Relaxed structures: R-3m NaYS2(0001) on C2/c Ta2O5(110)

8 cells of NaYS2(0001) on 3 of Ta2O5(110), with [1-210] along [1-12]; the film is strained by +4.7% and −3.2% in the plane and −0.2% along its normal. The learned potential PET-MAD placed the film on the substrate, for up to three pairs of terminations. DFT then relaxed up to 6 Å on each side of the interface, with the rest of the substrate held and the rest of the film rigid, and the same atoms of each slab alone.

The strained slab of R-3m NaYS2(0001) alone (24 Na, 48 S and 24 Y atoms), relaxed in r2SCAN+rVV10:
96
Lattice="3.9259 6.6548 0 -12.6068 6.6548 0 0 0 32" pbc="T T F"
Na -8.066 5.494 6.58
Na 0.2 5.493 6.581
Na -10.238 8.819 6.582
Na -1.972 8.821 6.581
S -5.986 4.459 7.914
S 2.281 4.459 7.915
S -8.157 7.787 7.914
S 0.111 7.787 7.916
S 0.378 1.117 7.987
S -1.793 4.445 7.986
S -3.963 7.773 7.984
S -6.133 11.101 7.984
Y -3.843 3.395 9.412
Y -6.013 6.723 9.411
Y 2.254 6.722 9.412
Y -8.183 10.051 9.41
Y 0.255 3.358 9.498
Y -10.18 6.686 9.5
Y -1.915 6.686 9.498
Y -4.086 10.013 9.497
S -1.802 2.295 10.953
S -8.052 5.645 10.954
S -3.972 5.621 10.953
S 0.214 5.645 10.954
S -6.142 8.948 10.953
S -10.222 8.973 10.955
S -1.956 8.973 10.954
S -8.312 12.276 10.954
Na 0.327 1.204 12.726
Na -5.976 4.531 12.726
Na -1.843 4.531 12.726
Na 2.29 4.531 12.726
Na -8.146 7.859 12.726
Na -4.013 7.859 12.726
Na 0.12 7.859 12.726
Na -6.183 11.186 12.726
S -3.864 3.396 14.49
S 0.269 3.396 14.49
S -10.168 6.723 14.49
S -6.035 6.723 14.49
S -1.902 6.723 14.49
S 2.232 6.723 14.49
S -8.205 10.051 14.49
S -4.072 10.051 14.49
Y -1.772 2.313 15.997
Y -8.076 5.641 15.997
Y -3.942 5.641 15.997
Y 0.191 5.641 15.997
Y -10.246 8.968 15.997
Y -6.113 8.968 15.997
Y -1.98 8.968 15.997
Y -8.283 12.296 15.997
S 0.317 1.23 17.504
S -5.986 4.557 17.504
S -1.853 4.557 17.504
S 2.28 4.557 17.504
S -8.157 7.884 17.504
S -4.023 7.884 17.504
S 0.11 7.884 17.504
S -6.194 11.212 17.504
Na -3.875 3.422 19.267
Na 0.258 3.422 19.267
Na -10.178 6.75 19.267
Na -6.045 6.75 19.267
Na -1.912 6.75 19.267
Na 2.221 6.75 19.267
Na -8.215 10.077 19.267
Na -4.082 10.077 19.267
S -1.745 2.33 21.044
S -8.101 5.635 21.046
S 0.166 5.635 21.046
S -3.915 5.657 21.044
S -10.271 8.962 21.046
S -6.085 8.985 21.044
S -2.005 8.962 21.046
S -8.255 12.312 21.044
Y -5.969 4.59 22.503
Y 2.297 4.59 22.503
Y -8.139 7.917 22.503
Y 0.127 7.917 22.503
Y 0.298 1.226 22.584
Y -1.872 4.553 22.584
Y -4.042 7.881 22.584
Y -6.213 11.208 22.584
S -3.922 3.507 24.015
S -6.092 6.834 24.015
S 2.175 6.834 24.015
S -8.262 10.162 24.015
S 0.273 3.494 24.083
S -10.163 6.822 24.083
S -1.897 6.822 24.083
S -4.067 10.149 24.083
Na -8.085 5.781 25.421
Na 0.181 5.781 25.421
Na -10.255 9.108 25.421
Na -1.989 9.108 25.421
